Relaxed structures from a DFT study of these cases:
- CF3COOH adsorbed on amorphous SiO2 with 4.1 OH per nm²
- the reaction OH* + CF3COOH → O2CCF3* + H2O on amorphous SiO2 with 4.1 OH per nm²
- the reaction CF3COOH → O2CCF3* + H* (opening one of the surface's Si-O bonds) on amorphous SiO2 with 4.1 OH per nm²

They can include metastable forms and reference structures, such as a clean host or a free molecule. Learned potentials proposed many of the starting structures, and made any amorphous part.

A slab (C2F3H13O62Si29), relaxed in r2SCAN+rVV10 with the first 34 atoms held:
109
Lattice="12.0481 0 0 -0.1842 12.0409 0 0 0 30" pbc="T T F"
H 6.495 8.504 6
H 1.397 2.37 6.221
H 5.891 4.253 6.189
H 11.44 11.547 6.236
O 0.269 11.59 6.618
O 0.771 2.226 6.933
O 8.161 3.645 7.092
H 10.634 4.226 7.212
Si 6.606 3.958 7.436
Si 6.571 8.685 7.449
Si 0.771 0.764 7.654
O 7.192 10.182 7.744
H 2.94 4.14 7.884
Si 9.444 3.98 8.027
O 5.941 2.668 8.148
O 7.549 7.546 8.092
O 5.076 8.57 8.086
O 2.237 0.405 8.21
O 6.488 5.182 8.481
O 9.145 0.083 8.704
O 11.695 0.874 8.784
O 9.067 5.368 8.81
O 3.884 10.753 8.875
O 9.703 2.679 8.951
Si 7.654 6.183 8.968
Si 7.948 10.878 9.001
Si 3.326 0.06 9.347
Si 10.2 1.178 9.301
Si 4.285 9.267 9.312
O 8.806 9.659 9.647
O 2.968 8.441 9.835
O 6.863 11.426 10.101
O 5.329 9.28 10.562
O 2.308 11.819 10.685
Si 2.998 4.286 9.339
O 2.934 5.877 9.506
O 4.463 1.171 9.657
Si 5.355 2.519 9.662
O 4.387 3.763 9.979
O 1.816 3.542 10.164
O 7.324 6.403 10.549
Si 2.865 7.032 10.601
O 6.525 2.611 10.793
O 10.348 1.069 10.897
Si 9.196 9.455 11.222
O 1.468 6.897 11.396
O 11.712 3.278 11.526
O 4.178 7.016 11.563
O 10.683 9.943 11.565
O 9.045 3.152 11.733
Si 1.278 3.297 11.677
O 8.985 7.94 11.729
Si 7.101 11.479 11.701
Si 10.463 2.336 11.906
Si 4.964 8.408 11.905
Si 7.604 2.422 11.983
Si 7.626 7.087 11.981
O 7.947 0.852 12.065
O 8.173 10.353 12.092
Si 2.003 0.245 12.157
O 1.867 1.877 12.234
O 6.409 8.038 12.488
O 0.392 11.618 12.475
O 1.671 4.579 12.634
O 5.84 11.32 12.694
Si 1.101 6.117 12.766
O 3.949 9.242 12.824
Si 11.374 10.501 12.921
O 11.545 6.03 12.985
O 7.83 6.089 13.245
O 2.852 11.668 13.244
O 10.774 1.75 13.361
O 7.172 2.844 13.485
H 9.109 4.256 13.51
O -0.007 9.215 13.638
Si 3.393 10.291 13.922
O 10.283 11.222 13.911
O 1.642 7.072 13.966
O 9.871 4.251 14.104
Si 10.689 5.625 14.283
Si 5.948 11.355 14.344
Si 10.302 0.707 14.491
Si 1.077 8.472 14.598
H 8.099 10.744 14.582
O 8.76 1.048 14.833
Si 8.123 6.6 14.802
O 9.753 6.837 14.788
O 2.276 9.536 14.794
O 7.214 10.455 14.837
O 6.207 0.826 14.858
Si 7.384 1.937 14.851
O 4.612 10.671 14.907
H 7.27 8.776 14.973
O 7.284 7.851 15.282
O 11.811 5.208 15.461
O 11.26 0.748 15.786
O 7.816 5.404 15.863
H 7.3 3.819 16.019
O 0.408 8.059 16.01
O 7.281 2.85 16.147
H 11.341 1.543 16.316
H 8.575 5.249 16.453
H -0.125 8.714 16.464
C 11.458 4.95 16.704
F 0.714 3.091 17.249
F 1.75 5.001 17.189
O 10.355 5.022 17.18
C 0.606 4.418 17.52
F 0.398 4.559 18.82
